Relaxed structures from a DFT study of Zn on Cu's site at the 1/2⟨110⟩ edge dislocation in Cu (Fm-3m)

They can include metastable forms and reference structures, such as a clean host or a free molecule. Learned potentials proposed many of the starting structures, and made any amorphous part.

The defect in the dipole's cell (Cu743Zn), relaxed in PBEsol with the first 504 atoms held:
744
Lattice="39.2928 0 0 0.0652 24.6673 2.1821 0 0 8.7284" pbc="T T T"
Cu 5.089 1.185 0.643
Cu 7.713 1.241 0.63
Cu 12.999 1.242 0.629
Cu 15.63 1.194 0.639
Cu 10.354 1.254 0.627
Cu 18.799 7.198 0.646
Cu 26.096 0.787 0.714
Cu 28.706 0.751 0.716
Cu 23.487 0.863 0.704
Cu 20.872 0.974 0.684
Cu 2.47 1.083 0.664
Cu 18.251 1.096 0.66
Cu 4.413 7.314 0.707
Cu 16.393 7.328 0.745
Cu 6.801 7.376 0.841
Cu 14.007 7.36 0.882
Cu 9.194 7.347 0.952
Cu 11.606 7.337 0.968
Cu 11.69 3.262 1.247
Cu 1.09 3.043 1.344
Cu 19.637 3.057 1.338
Cu 3.714 3.163 1.313
Cu 6.355 3.248 1.277
Cu 14.358 3.248 1.267
Cu 17.007 3.177 1.303
Cu 9.016 3.266 1.251
Cu 25.071 9.005 1.345
Cu 27.552 8.967 1.328
Cu 27.433 2.8 1.384
Cu 30.016 2.782 1.385
Cu 32.599 2.797 1.386
Cu 35.184 2.846 1.381
Cu 22.25 2.94 1.364
Cu 24.846 2.852 1.379
Cu 37.776 2.931 1.367
Cu 22.6 9.085 1.366
Cu 20.147 9.207 1.397
Cu 3.089 9.328 1.43
Cu 17.708 9.346 1.448
Cu 22.742 15.31 1.433
Cu 5.526 9.432 1.498
Cu 15.269 9.433 1.52
Cu 20.303 15.45 1.482
Cu 15.375 15.643 1.532
Cu 17.848 15.568 1.511
Cu 7.921 15.679 1.546
Cu 12.893 15.679 1.548
Cu 10.399 9.442 1.607
Cu 12.832 9.444 1.587
Cu 7.966 9.455 1.571
Cu 10.407 15.689 1.554
Cu 10.356 5.27 1.825
Cu 13.034 5.269 1.841
Cu 4.961 5.233 1.935
Cu 15.742 5.24 1.909
Cu 7.671 5.276 1.856
Cu 21.044 5.02 2.031
Cu 38.989 5.01 2.039
Cu 2.3 5.124 2.001
Cu 18.425 5.138 1.986
Cu 28.745 4.833 2.072
Cu 31.298 4.831 2.073
Cu 23.625 4.925 2.056
Cu 26.189 4.862 2.068
Cu 33.853 4.858 2.071
Cu 36.414 4.918 2.061
Cu 23.883 11.112 2.106
Cu 26.346 11.054 2.075
Cu 21.429 11.22 2.137
Cu 24.061 17.325 2.143
Cu 18.982 11.357 2.171
Cu 4.266 11.46 2.203
Cu 6.72 11.522 2.248
Cu 16.533 11.468 2.212
Cu 21.652 17.459 2.234
Cu 24.803 23.457 2.235
Cu 22.181 23.559 2.213
Cu 19.561 23.681 2.189
Cu 3.9 23.779 2.171
Cu 16.947 23.789 2.17
Cu 6.506 23.856 2.16
Cu 9.114 23.892 2.158
Cu 11.727 23.894 2.159
Cu 14.338 23.862 2.16
Cu 9.175 11.532 2.286
Cu 11.625 11.528 2.291
Cu 14.078 11.518 2.26
Cu 19.193 17.585 2.266
Cu 6.636 17.729 2.274
Cu 14.188 17.732 2.275
Cu 16.699 17.677 2.273
Cu 9.154 17.755 2.276
Cu 11.671 17.755 2.277
Cu 3.779 1.138 2.835
Cu 6.399 1.22 2.817
Cu 14.316 1.224 2.814
Cu 16.941 1.15 2.831
Cu 9.031 1.251 2.81
Cu 11.678 1.251 2.809
Cu 24.998 6.94 2.784
Cu 27.512 6.899 2.781
Cu 30.03 6.886 2.78
Cu 32.547 6.896 2.782
Cu 35.064 6.934 2.784
Cu 22.495 7.017 2.787
Cu 37.572 7.008 2.784
Cu 0.765 7.115 2.794
Cu 20.02 7.13 2.805
Cu 3.209 7.248 2.841
Cu 25.143 13.148 2.826
Cu 24.791 0.82 2.893
Cu 27.4 0.765 2.898
Cu 22.18 0.915 2.877
Cu 1.16 1.023 2.858
Cu 19.562 1.036 2.854
Cu 17.591 7.269 2.869
Cu 22.69 13.235 2.871
Cu 20.244 13.369 2.907
Cu 17.794 13.494 2.938
Cu 5.608 7.36 2.953
Cu 15.2 7.36 2.996
Cu 5.47 13.57 2.965
Cu 7.936 13.607 2.993
Cu 10.403 13.612 3.007
Cu 12.869 13.604 2.997
Cu 15.334 13.572 2.97
Cu 20.692 19.578 3.042
Cu 18.099 19.684 3.009
Cu 7.864 19.8 2.985
Cu 10.417 19.815 2.985
Cu 12.971 19.803 2.987
Cu 15.529 19.76 2.993
Cu 12.81 7.347 3.118
Cu 7.995 7.365 3.088
Cu 23.334 19.458 3.099
Cu 10.399 7.336 3.155
Cu 7.683 3.263 3.444
Cu 10.353 3.264 3.428
Cu 13.026 3.259 3.437
Cu 20.946 2.996 3.534
Cu 39.077 2.984 3.539
Cu 2.4 3.104 3.512
Cu 18.324 3.12 3.504
Cu 5.032 3.214 3.477
Cu 15.685 3.222 3.467
Cu 23.833 9.04 3.537
Cu 26.311 8.982 3.518
Cu 28.795 8.958 3.506
Cu 26.14 2.821 3.565
Cu 28.725 2.787 3.567
Cu 31.308 2.786 3.568
Cu 33.891 2.817 3.567
Cu 23.549 2.892 3.555
Cu 36.479 2.884 3.558
Cu 21.371 9.142 3.562
Cu 1.87 9.259 3.587
Cu 18.926 9.278 3.602
Cu 4.307 9.389 3.643
Cu 23.96 15.253 3.582
Cu 21.523 15.38 3.643
Cu 14.05 9.445 3.74
Cu 16.489 9.4 3.664
Cu 6.747 9.452 3.719
Cu 19.077 15.513 3.68
Cu 16.613 15.611 3.704
Cu 6.678 15.664 3.721
Cu 9.164 15.687 3.733
Cu 11.65 15.686 3.735
Cu 14.135 15.665 3.723
Cu 22.108 21.536 3.732
Cu 19.487 21.659 3.703
Cu 6.545 21.821 3.673
Cu 14.296 21.827 3.674
Cu 16.885 21.76 3.683
Cu 9.128 21.856 3.671
Cu 11.711 21.858 3.672
Cu 9.183 9.448 3.778
Cu 11.615 9.441 3.786
Cu 24.745 21.429 3.769
Cu 9.018 5.274 4.016
Cu 11.693 5.269 4.009
Cu 17.093 5.196 4.133
Cu 6.315 5.265 4.074
Cu 14.385 5.262 4.051
Cu 24.909 4.889 4.246
Cu 35.132 4.884 4.25
Cu 22.338 4.968 4.228
Cu 37.699 4.961 4.234
Cu 0.993 5.065 4.204
Cu 19.741 5.077 4.194
Cu 3.622 5.183 4.154
Cu 27.468 4.844 4.253
Cu 30.021 4.828 4.255
Cu 32.575 4.841 4.255
Cu 25.114 11.077 4.273
Cu 22.654 11.16 4.304
Cu 20.205 11.288 4.336
Cu 5.203 23.822 4.347
Cu 15.642 23.831 4.346
Cu 7.809 23.879 4.34
Cu 10.42 23.897 4.341
Cu 13.033 23.882 4.341
Cu 17.758 11.419 4.373
Cu 5.492 11.499 4.407
Cu 15.305 11.501 4.418
Cu 22.862 17.388 4.38
Cu 20.428 17.526 4.438
Cu 26.115 23.425 4.424
Cu 23.492 23.503 4.407
Cu 20.87 23.62 4.383
Cu 18.253 23.739 4.361
Cu 7.948 11.531 4.452
Cu 10.4 11.53 4.475
Cu 12.851 11.526 4.461
Cu 17.949 17.636 4.453
Cu 7.895 17.745 4.457
Cu 12.93 17.747 4.459
Cu 15.445 17.709 4.456
Cu 10.413 17.758 4.459
Cu 20.872 0.974 5.048
Cu 2.47 1.083 5.029
Cu 18.251 1.096 5.024
Cu 5.089 1.185 5.007
Cu 7.713 1.241 4.994
Cu 12.999 1.242 4.993
Cu 15.63 1.194 5.003
Cu 10.354 1.254 4.991
Cu 26.254 6.915 4.964
Cu 28.771 6.889 4.962
Cu 31.288 6.888 4.963
Cu 33.806 6.911 4.966
Cu 23.744 6.974 4.967
Cu 36.32 6.966 4.966
Cu 21.253 7.069 4.975
Cu 38.819 7.058 4.969
Cu 1.993 7.179 4.992
Cu 18.799 7.198 5.011
Cu 23.916 13.183 5.031
Cu 26.096 0.787 5.079
Cu 28.706 0.751 5.08
Cu 23.487 0.863 5.068
Cu 4.413 7.314 5.071
Cu 16.393 7.328 5.109
Cu 21.467 13.3 5.072
Cu 19.02 13.436 5.105
Cu 16.565 13.54 5.136
Cu 6.801 7.376 5.206
Cu 14.007 7.36 5.246
Cu 6.703 13.594 5.162
Cu 9.17 13.612 5.185
Cu 11.636 13.61 5.187
Cu 14.101 13.593 5.167
Cu 22.005 19.517 5.248
Cu 19.391 19.634 5.205
Cu 16.812 19.727 5.182
Cu 6.586 19.781 5.169
Cu 9.141 19.811 5.166
Cu 11.694 19.812 5.167
Cu 14.249 19.785 5.171
Cu 9.194 7.347 5.316
Cu 11.606 7.337 5.332
Cu 24.681 19.411 5.322
Cu 6.355 3.248 5.641
Cu 14.358 3.248 5.632
Cu 9.016 3.266 5.615
Cu 11.69 3.262 5.612
Cu 27.433 2.8 5.749
Cu 35.184 2.846 5.746
Cu 22.25 2.94 5.728
Cu 24.846 2.852 5.743
Cu 37.776 2.931 5.731
Cu 1.09 3.043 5.708
Cu 19.637 3.057 5.702
Cu 3.714 3.163 5.677
Cu 17.007 3.177 5.668
Cu 25.071 9.005 5.709
Cu 27.552 8.967 5.693
Cu 22.6 9.085 5.73
Cu 30.016 2.782 5.75
Cu 32.599 2.797 5.75
Cu 20.147 9.207 5.761
Cu 3.089 9.328 5.794
Cu 17.708 9.346 5.812
Cu 22.742 15.31 5.798
Cu 20.303 15.45 5.846
Cu 5.526 9.432 5.862
Cu 15.269 9.433 5.884
Cu 7.966 9.455 5.936
Cu 15.375 15.643 5.896
Cu 17.848 15.568 5.875
Cu 7.921 15.679 5.91
Cu 10.407 15.689 5.918
Cu 12.893 15.679 5.912
Cu 23.424 21.477 5.933
Cu 20.795 21.598 5.898
Cu 18.184 21.713 5.874
Cu 5.251 21.791 5.859
Cu 7.837 21.843 5.854
Cu 13.003 21.847 5.855
Cu 15.589 21.798 5.86
Cu 10.42 21.861 5.854
Cu 10.399 9.442 5.971
Cu 12.832 9.444 5.951
Cu 7.671 5.276 6.22
Cu 10.356 5.27 6.189
Cu 13.034 5.268 6.205
Cu 18.425 5.138 6.35
Cu 4.961 5.233 6.299
Cu 15.742 5.24 6.273
Cu 28.745 4.833 6.436
Cu 31.298 4.831 6.437
Cu 23.625 4.925 6.421
Cu 26.189 4.862 6.432
Cu 33.853 4.858 6.435
Cu 36.414 4.918 6.425
Cu 21.044 5.02 6.395
Cu 38.989 5.01 6.403
Cu 2.3 5.124 6.365
Cu 26.346 11.054 6.439
Cu 23.883 11.112 6.471
Cu 21.429 11.22 6.501
Cu 18.982 11.357 6.535
Cu 24.061 17.325 6.507
Cu 3.9 23.779 6.536
Cu 16.947 23.789 6.534
Cu 6.506 23.856 6.524
Cu 9.114 23.892 6.523
Cu 11.727 23.894 6.523
Cu 14.338 23.862 6.525
Cu 4.266 11.46 6.567
Cu 6.72 11.522 6.612
Cu 9.175 11.532 6.65
Cu 14.078 11.518 6.624
Cu 16.533 11.468 6.577
Cu 21.652 17.459 6.599
Cu 19.193 17.585 6.631
Cu 6.636 17.729 6.638
Cu 14.188 17.732 6.639
Cu 16.699 17.677 6.637
Cu 9.154 17.755 6.641
Cu 11.671 17.755 6.642
Cu 24.803 23.457 6.599
Cu 22.181 23.559 6.577
Cu 19.561 23.681 6.553
Cu 11.625 11.528 6.655
Cu 24.998 6.94 7.148
Cu 27.512 6.899 7.145
Cu 30.03 6.886 7.144
Cu 32.547 6.896 7.146
Cu 35.064 6.934 7.148
Cu 37.572 7.008 7.148
Cu 22.18 0.915 7.241
Cu 1.16 1.023 7.222
Cu 19.562 1.036 7.218
Cu 3.779 1.138 7.199
Cu 6.399 1.22 7.181
Cu 14.316 1.224 7.178
Cu 16.941 1.15 7.195
Cu 9.031 1.251 7.173
Cu 11.678 1.251 7.173
Cu 22.495 7.017 7.151
Cu 0.765 7.115 7.157
Cu 20.02 7.13 7.168
Cu 3.209 7.248 7.204
Cu 17.591 7.269 7.233
Cu 25.143 13.148 7.19
Cu 22.69 13.235 7.235
Cu 24.791 0.82 7.256
Cu 27.4 0.765 7.262
Cu 5.608 7.36 7.316
Cu 20.244 13.369 7.271
Cu 17.794 13.494 7.303
Cu 5.47 13.57 7.33
Cu 15.334 13.572 7.334
Cu 7.864 19.8 7.349
Cu 10.417 19.815 7.349
Cu 15.2 7.36 7.36
Cu 7.936 13.607 7.357
Cu 10.403 13.612 7.371
Cu 12.869 13.604 7.362
Cu 20.692 19.578 7.406
Cu 18.099 19.684 7.374
Cu 12.971 19.803 7.351
Cu 15.529 19.76 7.357
Cu 10.399 7.336 7.519
Cu 12.809 7.347 7.482
Cu 7.995 7.365 7.452
Cu 23.334 19.458 7.463
Cu 5.032 3.214 7.841
Cu 15.685 3.222 7.83
Cu 7.683 3.263 7.808
Cu 10.353 3.264 7.792
Cu 13.026 3.259 7.801
Cu 26.14 2.821 7.929
Cu 28.725 2.787 7.931
Cu 31.308 2.786 7.932
Cu 33.891 2.817 7.931
Cu 23.549 2.892 7.919
Cu 36.479 2.884 7.921
Cu 20.946 2.996 7.898
Cu 39.077 2.984 7.902
Cu 2.4 3.104 7.875
Cu 18.324 3.12 7.868
Cu 23.833 9.04 7.901
Cu 26.311 8.982 7.882
Cu 28.795 8.958 7.869
Cu 21.371 9.142 7.926
Cu 23.96 15.253 7.947
Cu 1.87 9.259 7.951
Cu 18.926 9.278 7.965
Cu 4.307 9.389 8.007
Cu 16.489 9.4 8.028
Cu 21.523 15.379 8.007
Cu 19.077 15.513 8.045
Cu 6.545 21.821 8.037
Cu 14.296 21.827 8.038
Cu 16.885 21.76 8.048
Cu 9.128 21.856 8.036
Cu 11.711 21.858 8.036
Cu 9.183 9.448 8.142
Cu 14.05 9.445 8.104
Cu 6.747 9.452 8.083
Cu 16.613 15.611 8.069
Cu 6.678 15.664 8.086
Cu 9.164 15.687 8.098
Cu 11.65 15.686 8.099
Cu 14.135 15.665 8.088
Cu 24.745 21.429 8.134
Cu 22.108 21.536 8.097
Cu 19.487 21.659 8.067
Cu 11.615 9.441 8.15
Cu 6.315 5.265 8.438
Cu 9.018 5.274 8.38
Cu 11.693 5.269 8.373
Cu 14.385 5.262 8.414
Cu 3.622 5.183 8.518
Cu 17.093 5.196 8.497
Cu 27.468 4.844 8.616
Cu 30.021 4.828 8.618
Cu 32.575 4.841 8.619
Cu 24.909 4.889 8.609
Cu 35.132 4.884 8.613
Cu 22.338 4.968 8.592
Cu 37.699 4.961 8.597
Cu 0.993 5.065 8.568
Cu 19.741 5.077 8.558
Cu 25.114 11.077 8.637
Cu 22.654 11.16 8.668
Cu 20.205 11.288 8.699
Cu 17.758 11.419 8.737
Cu 22.862 17.388 8.744
Cu 20.87 23.62 8.748
Cu 18.253 23.739 8.725
Cu 5.203 23.822 8.711
Cu 15.642 23.831 8.711
Cu 7.809 23.879 8.705
Cu 10.42 23.897 8.706
Cu 13.033 23.882 8.706
Cu 5.492 11.499 8.771
Cu 7.948 11.531 8.816
Cu 10.4 11.53 8.839
Cu 12.851 11.526 8.825
Cu 15.305 11.501 8.782
Cu 20.428 17.526 8.803
Cu 17.949 17.636 8.818
Cu 7.895 17.745 8.822
Cu 12.93 17.747 8.823
Cu 15.445 17.709 8.821
Cu 10.413 17.758 8.824
Cu 26.115 23.425 8.789
Cu 23.492 23.503 8.771
Cu 26.254 6.915 9.328
Cu 28.771 6.889 9.326
Cu 31.288 6.888 9.327
Cu 33.806 6.911 9.329
Cu 23.744 6.974 9.331
Cu 36.32 6.966 9.33
Cu 21.253 7.069 9.338
Cu 38.819 7.058 9.332
Cu 1.993 7.179 9.356
Cu 23.916 13.183 9.396
Cu 21.467 13.3 9.436
Cu 19.02 13.436 9.47
Cu 16.565 13.54 9.501
Cu 6.703 13.594 9.527
Cu 9.17 13.612 9.549
Cu 14.101 13.593 9.532
Cu 16.812 19.727 9.546
Cu 6.586 19.781 9.534
Cu 9.141 19.811 9.531
Cu 11.694 19.812 9.532
Cu 14.249 19.785 9.536
Cu 11.636 13.61 9.552
Cu 22.005 19.517 9.613
Cu 19.391 19.634 9.57
Cu 24.681 19.411 9.687
Cu 18.184 21.713 10.239
Cu 5.251 21.791 10.224
Cu 7.837 21.843 10.218
Cu 13.003 21.847 10.22
Cu 15.589 21.798 10.224
Cu 10.42 21.861 10.219
Cu 23.424 21.477 10.297
Cu 20.795 21.598 10.263
Cu 31.319 0.75 0.716
Cu 33.927 0.783 0.715
Cu 36.533 0.856 0.705
Cu 39.145 0.963 0.687
Cu 30.038 8.955 1.321
Cu 32.524 8.961 1.328
Cu 35.009 8.996 1.342
Cu 37.483 9.074 1.359
Cu 0.648 9.191 1.385
Cu 25.18 15.216 1.362
Cu 34.923 15.195 1.375
Cu 37.363 15.3 1.438
Cu 0.51 15.44 1.484
Cu 2.965 15.559 1.512
Cu 5.438 15.641 1.531
Cu 28.843 17.306 1.911
Cu 31.253 17.3 1.915
Cu 26.446 17.282 2.005
Cu 33.65 17.266 2.027
Cu 28.811 11.034 2.052
Cu 31.277 11.031 2.053
Cu 33.744 11.045 2.074
Cu 36.209 11.1 2.103
Cu 38.664 11.207 2.131
Cu 1.818 11.341 2.163
Cu 36.049 17.32 2.16
Cu 38.463 17.452 2.239
Cu 27.431 23.405 2.246
Cu 30.074 23.392 2.249
Cu 32.716 23.402 2.245
Cu 35.342 23.452 2.232
Cu 37.963 23.552 2.213
Cu 1.288 23.67 2.191
Cu 1.63 17.576 2.269
Cu 4.125 17.67 2.273
Cu 27.597 13.119 2.78
Cu 30.048 13.114 2.762
Cu 32.5 13.112 2.783
Cu 34.956 13.135 2.83
Cu 30.013 0.747 2.898
Cu 32.624 0.761 2.899
Cu 35.23 0.814 2.893
Cu 37.838 0.906 2.878
Cu 37.408 13.224 2.87
Cu 0.561 13.357 2.905
Cu 3.011 13.483 2.936
Cu 0.149 19.568 3.04
Cu 2.738 19.675 3.008
Cu 5.306 19.754 2.991
Cu 36.807 19.453 3.093
Cu 26.038 19.384 3.181
Cu 28.732 19.375 3.227
Cu 31.404 19.371 3.223
Cu 34.1 19.378 3.174
Cu 31.281 8.956 3.505
Cu 33.767 8.975 3.517
Cu 36.248 9.03 3.532
Cu 26.399 15.2 3.506
Cu 28.834 15.203 3.453
Cu 31.265 15.197 3.457
Cu 33.702 15.188 3.514
Cu 38.714 9.128 3.552
Cu 36.143 15.243 3.588
Cu 38.581 15.37 3.645
Cu 1.735 15.503 3.681
Cu 4.199 15.605 3.704
Cu 38.032 21.528 3.731
Cu 1.356 21.649 3.703
Cu 3.956 21.751 3.683
Cu 27.401 21.387 3.801
Cu 30.072 21.381 3.811
Cu 32.741 21.382 3.796
Cu 35.396 21.423 3.762
Cu 27.642 17.294 4.129
Cu 30.05 17.308 4.082
Cu 32.455 17.283 4.139
Cu 27.578 11.041 4.243
Cu 30.044 11.031 4.231
Cu 32.51 11.034 4.243
Cu 34.977 11.066 4.271
Cu 37.438 11.148 4.298
Cu 0.596 11.273 4.328
Cu 25.255 17.288 4.257
Cu 34.848 17.278 4.265
Cu 3.041 11.406 4.364
Cu 37.249 17.381 4.383
Cu 0.393 17.516 4.441
Cu 28.751 23.395 4.43
Cu 31.397 23.393 4.429
Cu 34.031 23.42 4.421
Cu 36.652 23.496 4.405
Cu 39.272 23.609 4.384
Cu 2.595 23.728 4.363
Cu 2.874 17.627 4.454
Cu 5.379 17.704 4.455
Cu 28.822 13.116 4.949
Cu 31.273 13.111 4.949
Cu 26.37 13.128 4.984
Cu 33.727 13.118 4.986
Cu 36.183 13.172 5.032
Cu 31.319 0.75 5.08
Cu 33.927 0.783 5.079
Cu 36.533 0.856 5.069
Cu 39.144 0.962 5.051
Cu 38.632 13.287 5.069
Cu 1.786 13.423 5.103
Cu 4.24 13.533 5.133
Cu 38.129 19.507 5.244
Cu 1.446 19.624 5.204
Cu 4.024 19.718 5.18
Cu 35.457 19.404 5.311
Cu 27.39 19.376 5.393
Cu 30.066 19.375 5.412
Cu 32.744 19.372 5.384
Cu 30.048 15.202 5.63
Cu 30.037 8.954 5.685
Cu 32.524 8.961 5.692
Cu 35.009 8.996 5.706
Cu 37.483 9.074 5.723
Cu 0.648 9.19 5.749
Cu 25.179 15.216 5.726
Cu 27.617 15.199 5.656
Cu 32.481 15.189 5.66
Cu 34.922 15.204 5.731
Cu 37.365 15.299 5.799
Cu 0.511 15.438 5.847
Cu 2.966 15.559 5.876
Cu 5.438 15.64 5.895
Cu 36.714 21.469 5.928
Cu 39.342 21.588 5.898
Cu 2.658 21.703 5.874
Cu 26.07 21.399 5.969
Cu 28.735 21.383 5.991
Cu 31.407 21.381 5.988
Cu 34.071 21.396 5.96
Cu 28.843 17.306 6.274
Cu 31.254 17.3 6.279
Cu 28.811 11.034 6.416
Cu 31.276 11.029 6.416
Cu 33.744 11.045 6.438
Cu 26.446 17.282 6.369
Cu 33.651 17.273 6.368
Cu 36.209 11.1 6.467
Cu 38.666 11.205 6.494
Cu 1.819 11.341 6.528
Cu 36.051 17.315 6.501
Cu 38.464 17.448 6.602
Cu 1.63 17.575 6.632
Cu 4.125 17.67 6.637
Cu 27.431 23.405 6.61
Cu 30.074 23.392 6.613
Cu 32.717 23.402 6.609
Cu 35.343 23.452 6.597
Cu 37.961 23.549 6.576
Cu 1.287 23.669 6.555
Cu 27.597 13.119 7.145
Cu 30.047 13.113 7.126
Cu 32.497 13.107 7.146
Cu 37.838 0.906 7.243
Cu 34.956 13.134 7.191
Cu 37.41 13.219 7.232
Cu 30.012 0.747 7.263
Cu 32.624 0.762 7.263
Cu 35.23 0.815 7.258
Cu 0.562 13.356 7.269
Cu 3.011 13.483 7.3
Cu 0.146 19.566 7.403
Cu 2.737 19.674 7.372
Cu 5.306 19.754 7.355
Cu 26.037 19.384 7.545
Cu 34.089 19.394 7.528
Cu 36.804 19.451 7.455
Cu 28.731 19.376 7.591
Cu 31.4 19.373 7.587
Cu 28.832 15.202 7.818
Cu 31.262 15.195 7.819
Cu 31.281 8.955 7.869
Cu 33.767 8.974 7.88
Cu 36.248 9.029 7.896
Cu 38.715 9.128 7.916
Cu 26.399 15.2 7.87
Cu 33.697 15.179 7.872
Cu 36.149 15.232 7.948
Cu 38.584 15.368 8.008
Cu 1.736 15.503 8.046
Cu 3.956 21.751 8.048
Cu 4.2 15.605 8.068
Cu 35.396 21.426 8.128
Cu 38.03 21.527 8.094
Cu 1.355 21.648 8.067
Cu 27.4 21.387 8.165
Cu 30.071 21.382 8.175
Cu 32.738 21.385 8.162
Cu 30.046 17.308 8.445
Cu 27.641 17.295 8.493
Cu 32.447 17.282 8.498
Cu 27.578 11.041 8.608
Cu 30.044 11.031 8.595
Cu 32.51 11.034 8.608
Cu 34.977 11.064 8.635
Cu 25.254 17.288 8.621
Zn 34.851 17.291 8.629
Cu 37.438 11.147 8.663
Cu 0.596 11.273 8.692
Cu 3.041 11.406 8.729
Cu 39.271 23.609 8.747
Cu 2.594 23.727 8.727
Cu 37.261 17.379 8.751
Cu 0.399 17.516 8.806
Cu 2.876 17.627 8.818
Cu 5.38 17.704 8.819
Cu 28.751 23.395 8.795
Cu 31.396 23.394 8.794
Cu 34.031 23.422 8.786
Cu 36.653 23.497 8.769
Cu 26.37 13.128 9.348
Cu 28.823 13.116 9.313
Cu 31.273 13.111 9.314
Cu 33.727 13.115 9.349
Cu 36.183 13.169 9.396
Cu 38.631 13.288 9.434
Cu 1.785 13.424 9.467
Cu 4.239 13.533 9.497
Cu 4.024 19.718 9.544
Cu 38.131 19.51 9.609
Cu 1.447 19.624 9.568
Cu 35.463 19.423 9.688
Cu 27.39 19.376 9.757
Cu 30.068 19.374 9.777
Cu 32.743 19.371 9.753
Cu 27.617 15.199 10.02
Cu 30.049 15.202 9.994
Cu 32.482 15.188 10.025
Cu 2.658 21.703 10.238
Cu 26.07 21.399 10.333
Cu 34.068 21.396 10.328
Cu 36.72 21.476 10.294
Cu 39.343 21.59 10.262
Cu 28.735 21.383 10.355
Cu 31.406 21.381 10.353
